Relaxed surfaces of In20Sn3N24 (P31m)

Miller indices refer to the conventional cell with roughly a = 12.2 Å, c = 5.7 Å. A slab's termination, or an adsorbate's site, needn't be the most stable one. Unless it was free, the lattice is the bulk crystal's, which may come from another functional.

A (11-20) slab (40 In, 48 N and 6 Sn atoms), relaxed in r2SCAN with the first 47 atoms held:
94
Lattice="5.7257 0 0 0 21.2034 0 0 0 24.5878" pbc="T T F"
N 4.895 8.665 10.173
N 4.895 12.539 10.173
In 2.893 1.76 10.254
N 5.053 1.784 10.273
In 2.893 5.319 10.275
N 5.053 5.292 10.286
Sn 2.9 8.87 10.292
Sn 2.9 12.333 10.292
In 2.893 15.884 10.275
N 5.053 15.912 10.286
In 2.893 19.443 10.254
N 5.053 19.42 10.273
N 2.178 0 11.297
In 5.725 0 11.269
In 0.02 3.534 11.292
N 2.196 3.534 11.292
N 2.166 7.148 11.265
In 5.702 7.108 11.291
N 2.325 10.602 11.292
N 2.166 14.056 11.265
In 5.702 14.096 11.291
In 0.02 17.669 11.292
N 2.196 17.669 11.292
In 2.872 0 13.336
N 5.035 0 13.313
In 2.893 3.522 13.347
N 5.053 3.526 13.317
In 2.872 7.071 13.33
N 5.035 7.052 13.341
Sn 2.9 10.602 13.291
In 2.872 14.132 13.33
N 5.035 14.152 13.341
In 2.893 17.681 13.347
N 5.053 17.677 13.317
N 4.895 10.602 13.529
N 2.178 5.305 14.35
N 2.166 8.898 14.296
In 5.702 8.855 14.318
N 2.166 12.306 14.296
In 5.702 12.348 14.318
N 2.178 15.898 14.35
N 2.166 1.75 14.435
In 5.702 1.747 14.387
In 5.725 5.281 14.364
In 5.725 15.923 14.364
N 2.166 19.454 14.435
In 5.702 19.456 14.387
N 5.068 7.08 7.128
N 5.068 14.123 7.128
Sn 2.892 0 7.153
N 5.043 3.548 7.203
N 5.051 10.602 7.179
N 5.043 17.655 7.203
In 3.012 3.539 7.425
In 3.03 10.602 7.438
In 3.012 17.664 7.425
N 4.87 0 7.458
In 3.052 7.081 7.452
In 3.052 14.123 7.452
In 5.691 5.333 8.149
In 5.691 15.871 8.149
N 2.142 1.713 8.16
In 5.688 1.804 8.169
N 2.134 5.311 8.194
In 5.672 8.84 8.183
In 5.672 12.363 8.183
N 2.134 15.893 8.194
In 5.688 19.399 8.169
N 2.142 19.49 8.16
N 2.128 8.85 8.291
N 2.128 12.353 8.291
N 4.86 1.877 16.314
N 4.86 19.327 16.314
N 5.019 8.808 16.444
N 5.019 12.395 16.444
Sn 2.843 1.691 16.478
In 2.865 5.244 16.479
N 5.025 5.28 16.457
In 2.864 8.831 16.476
In 2.864 12.373 16.476
N 5.025 15.923 16.457
In 2.865 15.96 16.479
Sn 2.843 19.512 16.478
In 0.116 3.436 17.195
In 0.175 7.048 17.198
In 0.159 10.602 17.152
In 0.175 14.156 17.198
In 0.116 17.768 17.195
N 2.141 0 17.318
N 2.163 3.433 17.333
N 2.163 17.77 17.333
N 2.211 7.038 17.363
N 2.19 10.602 17.382
N 2.211 14.165 17.363

A (11-20) slab (40 In, 48 N and 6 Sn atoms), relaxed in r2SCAN with the first 47 atoms held:
94
Lattice="5.7257 0 0 0 21.2034 0 0 0 24.7222" pbc="T T F"
Sn 2.9 0 10.288
In 2.872 3.531 10.327
N 5.035 3.55 10.338
In 2.893 7.079 10.343
N 5.053 7.075 10.314
In 2.872 10.602 10.332
N 5.035 10.602 10.31
In 2.893 14.124 10.343
N 5.053 14.128 10.314
In 2.872 17.673 10.327
N 5.035 17.653 10.338
N 4.895 0 10.525
N 2.166 1.704 11.293
In 5.702 1.747 11.315
N 2.178 5.296 11.346
N 2.178 15.907 11.346
N 2.166 19.499 11.293
In 5.702 19.457 11.315
In 5.725 5.321 11.36
N 2.166 8.852 11.431
In 5.702 8.854 11.384
In 5.702 12.349 11.384
N 2.166 12.351 11.431
In 5.725 15.882 11.36
N 4.895 8.665 13.291
N 4.895 12.539 13.291
In 2.893 1.76 13.372
N 5.053 1.784 13.39
In 2.893 5.319 13.392
N 5.053 5.292 13.403
Sn 2.9 8.87 13.41
Sn 2.9 12.333 13.41
In 2.893 15.884 13.392
N 5.053 15.912 13.403
In 2.893 19.443 13.372
N 5.053 19.42 13.39
N 2.178 0 14.414
In 5.725 0 14.386
In 0.02 3.534 14.409
N 2.196 3.534 14.409
N 2.166 7.148 14.383
In 5.702 7.108 14.409
N 2.325 10.602 14.409
N 2.166 14.056 14.383
In 5.702 14.096 14.409
In 0.02 17.669 14.409
N 2.196 17.669 14.409
N 5 1.806 7.105
N 5 19.397 7.105
N 5.055 8.831 7.247
N 5.055 12.372 7.247
N 5.052 5.291 7.283
N 5.052 15.912 7.283
Sn 3.103 1.702 7.464
In 3.028 5.251 7.497
In 3.03 8.82 7.486
In 3.03 12.384 7.486
In 3.028 15.953 7.497
Sn 3.103 19.502 7.464
N 2.14 3.426 8.242
In 5.688 3.481 8.174
In 5.705 7.063 8.201
In 5.699 10.602 8.188
In 5.705 14.14 8.201
In 5.688 17.722 8.174
N 2.14 17.777 8.242
N 2.246 0 8.282
N 2.146 7.043 8.264
N 2.14 10.602 8.265
N 2.146 14.16 8.264
In 2.841 0 16.542
N 5.001 0 16.482
In 2.84 3.535 16.542
N 4.999 3.532 16.499
In 2.809 7.081 16.521
N 4.961 7.056 16.481
Sn 2.781 10.602 16.486
In 2.809 14.122 16.521
N 4.961 14.147 16.481
In 2.84 17.668 16.542
N 4.999 17.671 16.499
In 0.138 5.308 17.25
In 0.027 8.891 17.16
N 4.68 10.602 17.185
In 0.027 12.312 17.16
In 0.138 15.895 17.25
In 0.162 1.763 17.253
N 2.063 8.886 17.292
N 2.063 12.318 17.292
In 0.162 19.44 17.253
N 2.189 1.77 17.486
N 2.168 5.32 17.452
N 2.168 15.884 17.452
N 2.189 19.434 17.486

A (10-10) slab (20 In, 24 N and 3 Sn atoms), relaxed in r2SCAN with the first 15 atoms held:
47
Lattice="5.7257 0 0 0 12.2418 0 0 0 23.211" pbc="T T F"
N 4.895 7.239 10.554
In 2.893 1.038 10.731
N 5.053 1.019 10.707
In 5.702 3.095 10.744
N 2.166 9.099 10.741
In 5.702 9.147 10.744
N 2.166 3.117 10.787
Sn 2.9 7.12 10.76
In 5.725 0.023 12.491
N 4.895 3.884 12.491
Sn 2.9 4.122 12.491
N 2.325 6.121 12.491
In 2.872 10.198 12.491
N 5.035 10.22 12.491
N 2.178 12.237 12.491
N 5.039 0.993 7.129
N 5.062 7.046 7.083
N 2.162 3.097 7.2
N 2.162 9.179 7.192
In 3.002 1.197 7.377
In 0.115 2.896 7.364
In 3.037 7.309 7.387
In 0.116 8.963 7.38
In 2.858 4.108 8.931
N 5.017 4.088 8.934
In 5.698 6.123 8.946
In 2.877 10.197 8.92
N 5.039 10.212 8.927
In 0.004 12.232 8.899
N 2.155 6.151 9.032
N 2.174 12.236 8.957
N 2.146 3.097 14.193
Sn 2.845 7.145 14.248
In 2.874 1.042 14.284
N 5.03 1.008 14.295
In 5.69 3.053 14.262
N 2.138 9.121 14.266
In 5.687 9.193 14.321
N 4.83 7.317 14.509
In 0.032 5.936 15.677
In 2.999 4.248 15.824
In 3.004 10.368 15.848
N 2.087 6.119 15.86
In 0.124 12.099 15.888
N 2.176 0.028 16.027
N 5.032 4.012 16.07
N 5.038 10.211 16.107

A (21-30) slab (60 In, 72 N and 9 Sn atoms), relaxed in r2SCAN with the first 61 atoms held:
141
Lattice="5.7257 0 0 0 32.3887 0 0 0 27.0393" pbc="T T F"
N 2.325 2.313 11.195
In 2.872 13.11 11.199
N 5.035 13.106 11.177
N 2.178 18.512 11.192
In 5.725 18.49 11.211
In 2.893 29.323 11.195
N 5.053 29.298 11.211
N 5.053 9.644 11.847
In 2.893 25.824 11.847
N 2.166 31.305 11.822
In 2.893 9.654 11.875
N 2.166 15.036 11.947
In 5.702 15.025 11.901
N 5.053 25.85 11.861
In 5.702 31.271 11.855
In 2.872 6.166 12.53
N 5.035 6.187 12.537
N 5.053 22.347 12.535
In 2.893 22.367 12.513
In 0.02 27.762 12.531
N 2.196 27.762 12.531
N 2.166 11.6 12.609
In 5.702 11.593 12.561
Sn 2.9 2.691 13.158
N 2.178 8.092 13.197
In 5.725 8.119 13.206
In 2.893 18.876 13.205
N 5.053 18.905 13.211
N 2.178 24.292 13.204
In 5.725 24.287 13.176
N 4.895 2.736 13.392
N 4.895 15.572 13.738
N 2.166 4.555 13.824
In 5.702 4.601 13.837
Sn 2.9 15.392 13.894
In 0.02 20.821 13.867
N 2.196 20.821 13.867
In 2.872 31.62 13.864
N 5.035 31.603 13.879
N 2.166 1.208 14.468
In 5.702 1.17 14.497
N 4.895 11.767 14.47
Sn 2.9 11.992 14.548
N 2.166 17.268 14.524
In 5.702 17.312 14.542
N 5.053 28.137 14.521
In 2.893 28.139 14.551
In 2.893 8.501 15.202
N 5.053 8.476 15.218
N 2.325 13.881 15.202
In 2.872 24.678 15.206
N 5.035 24.674 15.184
N 2.178 30.079 15.199
In 5.725 30.058 15.218
N 2.166 10.484 15.829
In 2.893 5.003 15.854
N 5.053 5.029 15.868
In 5.702 10.45 15.862
In 2.893 21.221 15.882
N 5.053 21.212 15.854
In 5.702 26.592 15.908
N 5.047 1.497 7.112
In 3.025 1.643 7.439
N 5.07 30.375 7.709
N 5.054 14.276 7.774
N 2.093 3.402 8.028
In 3.026 14.398 8.079
In 3.066 30.513 8.103
In 0.044 3.136 8.186
In 5.696 32.286 8.393
N 5.056 10.809 8.475
N 2.179 16.23 8.549
N 5.051 26.979 8.515
N 2.142 0.002 8.581
In 0.132 15.986 8.64
In 3.031 10.84 8.736
In 3.021 27.029 8.731
In 5.711 12.707 9.08
In 5.699 28.911 9.106
N 5.055 7.363 9.181
N 2.154 12.731 9.157
Sn 2.909 23.503 9.165
N 2.141 28.906 9.158
In 3.029 7.338 9.405
N 4.89 23.544 9.422
N 4.845 4.088 9.722
N 2.15 9.242 9.835
In 5.708 9.269 9.767
N 2.149 25.37 9.798
In 5.693 25.457 9.796
Sn 2.863 3.848 9.877
N 5.072 19.999 9.858
In 3.033 20.062 10.06
N 4.889 0.128 10.372
N 2.156 22.002 10.442
N 2.137 5.719 10.507
In 5.691 5.827 10.484
In 2.885 16.588 10.528
N 5.04 16.583 10.505
In 5.698 21.906 10.473
Sn 2.906 0.429 10.559
N 2.161 26.603 15.893
N 2.178 6.934 16.509
N 4.988 17.767 16.536
N 5.025 1.535 16.598
In 2.868 1.569 16.624
In 0.015 6.922 16.574
In 2.834 17.717 16.58
N 2.169 23.145 16.574
In 5.712 23.171 16.568
In 0.166 3.432 16.954
N 2.206 3.5 17.161
Sn 2.782 14.283 17.249
N 2.161 19.651 17.209
In 5.719 19.666 17.257
In 2.861 30.432 17.297
N 5.021 30.46 17.273
In 0.016 16.115 17.601
N 2.063 16.126 17.709
In 0.175 32.333 17.667
N 4.848 27.08 17.767
N 2.212 32.363 17.832
N 4.974 10.78 17.922
N 4.689 14.414 17.918
Sn 2.829 26.935 17.931
In 2.814 10.84 17.952
In 0.019 12.719 18.231
In 0.101 28.779 18.339
In 2.999 7.538 18.398
N 2.06 12.748 18.365
N 4.847 23.332 18.49
N 2.15 28.802 18.455
N 5.034 7.259 18.574
Sn 2.835 23.63 18.589
In 0.114 9.125 18.981
In 3.03 20.334 19.062
N 2.101 25.435 19.061
N 2.154 9.257 19.206
N 5.053 19.969 19.275
In 0.088 21.905 19.643
N 2.137 22.075 19.781

A (0001) slab (40 In, 48 N and 6 Sn atoms), relaxed in r2SCAN with the first 35 atoms held:
94
Lattice="12.2418 0 0 -6.1209 10.6017 0 0 0 25.6516" pbc="T T F"
In 8.165 0 10.733
In 2.038 3.531 10.733
In -4.082 7.071 10.733
Sn 1.999 0 10.761
Sn -1 1.731 10.761
In 5.083 1.76 10.754
In 8.176 3.522 10.754
In -1.017 5.282 10.754
In 5.104 5.319 10.754
In 2.055 7.079 10.754
In -1.038 8.841 10.754
Sn 5.121 8.87 10.761
N 2.237 0 12.756
N -1.118 1.937 12.756
N 5.002 8.665 12.756
N 8.143 0 12.896
N 5.102 1.784 12.914
N 8.146 3.526 12.914
N 2.05 3.55 12.896
N -1.006 5.31 12.914
N 5.115 5.292 12.914
N -4.071 7.052 12.896
N 2.025 7.075 12.914
N -1.019 8.818 12.914
In 6.098 0 13.586
In 3.026 1.747 13.563
In 9.216 1.747 13.563
In 0 3.494 13.563
In 6.121 3.534 13.607
In -3.049 5.281 13.586
In 3.072 5.321 13.586
In 0 7.068 13.607
In 6.12 7.108 13.563
In -3.095 8.855 13.563
In 3.095 8.854 13.563
N 8.195 0 7.231
N 2.024 3.505 7.231
N -4.097 7.097 7.231
N 5.139 1.747 7.304
N 8.16 3.577 7.304
N -1.056 5.324 7.304
N 5.064 5.278 7.304
N 2.039 7.025 7.304
N -0.982 8.855 7.304
In 6.112 0 7.817
In 6.121 3.534 7.797
In -3.056 5.293 7.817
In 3.065 5.308 7.817
In 0 7.068 7.797
In 8.873 1.787 7.888
In 3.231 2.024 7.888
In 0.137 3.81 7.888
In 6.258 6.791 7.888
In -2.889 8.578 7.888
In 2.753 8.815 7.888
N 0 0 10.128
N 6.131 0 10.109
N 2.991 1.69 10.061
N 9.283 1.745 10.061
N -0.032 3.435 10.061
N 6.121 3.534 10.108
N -3.066 5.31 10.109
N 3.055 5.292 10.109
N 0 7.068 10.108
N 6.089 7.167 10.061
N -3.13 8.912 10.061
N 3.162 8.857 10.061
N 6.145 0 15.766
N 2.969 1.701 15.75
N 9.285 1.721 15.75
N -0.012 3.421 15.75
N -3.072 5.322 15.766
N 3.048 5.28 15.766
N 6.109 7.181 15.75
N -3.152 8.901 15.75
N 3.164 8.881 15.75
In 8.175 0 16.065
In 2.034 3.522 16.065
In -4.087 7.079 16.065
N 6.121 3.534 16.234
N 0 7.068 16.234
In 4.998 1.624 16.687
In 8.336 3.516 16.687
In -1.093 5.14 16.687
In 5.028 5.461 16.687
In 2.216 7.085 16.687
In -1.123 8.978 16.687
N 0 0 16.835
Sn 2.222 0 16.769
Sn -1.111 1.924 16.769
Sn 5.01 8.677 16.769
N 4.024 0 17.868
N -2.012 3.485 17.868
N 4.109 7.117 17.868
